Crystal record: LiCuGa2Se2S2 (C2)

This crystal was built from LiCuAl2Se4 (I-4; itself a constructed crystal) by making a 1 + 1 superlattice of Se and S (001) planes, then replacing Al by Ga.

The geometry is from HSE06 (VASP, 520 eV cutoff) under symmetry constraints. Values from r2SCAN (VASP) and the machine-learned potential PET-OMAD-S+D3(BJ) follow a separate relaxation.

Computing times, on virtual CPUs of a shared Intel Xeon server
Method | k-points | One run
HSE06 (VASP) | 3×3×3 | 5.9 min on 12 CPUs
r2SCAN (VASP) | 5×5×5 | 4.7 min on 4 CPUs
r2SCAN+rVV10 (VASP) | 5×5×5 | 15 min on 2 CPUs
r2SCAN-L (VASP) | 5×5×5 | 2.9 min on 4 CPUs
M11 (VASP) | 3×3×3 | 3.5 min on 12 CPUs
PET-OMAD-S+D3(BJ) | n/a | under 1 s on 1 CPU
One run is the wall time to compute the 8-atom cell from scratch, at fixed geometry with those k-points, plus any analysis of its bands, orbitals and charges, which differs between methods. Semilocal runs correct the energies, forces and stresses of HSE06 (VASP) for a coarse k-mesh, and a single run's time leaves them out.

The formation energy's elemental references include the S8 molecule. The HSE06 k-mesh is coarse, which can put its gap about 0.05 eV off.

{"space_group": "C2 (No. 5)", "abc_angstrom": [7.835, 10.742, 5.527], "angles": [90, 133.99, 90], "sites": [["Li", "2a", 0, 0.9843, 0], ["Ga", "2a", 0, 0.4968, 0], ["Ga", "2b", 0, 0.2526, 0.5], ["Cu", "2b", 0, 0.7639, 0.5], ["S", "4c", 0.23, 0.3738, 0.4736], ["Se", "4c", 0.2522, 0.1274, 0.0019]]}

At 0 K, PET-OMAD-S+D3(BJ) finds no imaginary vibration in a supercell of 64 atoms.

Property | HSE06 | r2SCAN | PET-OMAD-S+D3(BJ)
Band gap (eV) | 2.58 | 1.73 | n/a
Formation energy (eV/atom) | −0.880 | −0.884 | −0.758
Volume per atom (Å³) | 20.92 | 20.71 | 19.61
Bulk modulus (GPa) | n/a | n/a | 62
Harmonic-mean electron mass (m_e) | 0.212 | 0.205 | n/a

In HSE06 the gap is direct; the valence edge is mainly Cu d, Se p and S p. M11 typically makes a semiconductor's gap 4.2 eV too wide. The hybrid M11 in the program VASP disagrees on the band gap, giving 7.22 eV.